Relaxed structures from a DFT study of a 4-layer stack of WSe2 in AbA BcB CaC AcA stacking; sites lettered from the bottom, anions in capitals

They can include metastable forms, forms that only their symmetry keeps from distorting, and reference structures, such as a clean host or a free molecule. Many lattices were held, and may come from another functional.

A free-standing sheet (8 Se and 4 W atoms), relaxed in r2SCAN+rVV10:
12
Lattice="2.8606 -1.6516 0 2.8606 1.6516 0 0 0 37" pbc="T T F"
Se 0 0 6.92
W 1.907 0 8.587
Se 0 0 10.255
Se 1.907 0 13.533
W 3.814 0 15.2
Se 1.907 0 16.868
Se 3.814 0 20.14
W 0 0 21.807
Se 3.814 0 23.475
Se 0 0 26.738
W 3.814 0 28.406
Se 0 0 30.073

A free-standing sheet (8 Se and 4 W atoms), relaxed in rev-vdW-DF2:
12
Lattice="2.857 -1.6495 0 2.857 1.6495 0 0 0 38" pbc="T T F"
Se 0 0 7.477
W 1.905 0 9.163
Se 0 0 10.852
Se 1.905 0 14.034
W 3.809 0 15.721
Se 1.905 0 17.41
Se 3.809 0 20.594
W 0 0 22.281
Se 3.809 0 23.97
Se 0 0 27.145
W 3.809 0 28.834
Se 0 0 30.52

A free-standing sheet (8 Se and 4 W atoms), relaxed in optB86b-vdW:
12
Lattice="2.855 -1.6483 0 2.855 1.6483 0 0 0 38" pbc="T T F"
Se 0 0 7.452
W 1.903 0 9.139
Se 0 0 10.828
Se 1.903 0 14.026
W 3.807 0 15.714
Se 1.903 0 17.403
Se 3.807 0 20.601
W 0 0 22.289
Se 3.807 0 23.979
Se 0 0 27.168
W 3.807 0 28.857
Se 0 0 30.544

A free-standing sheet (8 Se and 4 W atoms), relaxed in LDA:
12
Lattice="2.8167 -1.6262 0 2.8167 1.6262 0 0 0 37" pbc="T T F"
Se 0 0 7.191
W 1.878 0 8.861
Se 0 0 10.534
Se 1.878 0 13.615
W 3.756 0 15.286
Se 1.878 0 16.96
Se 3.756 0 20.048
W 0 0 21.72
Se 3.756 0 23.394
Se 0 0 26.458
W 3.756 0 28.132
Se 0 0 29.802
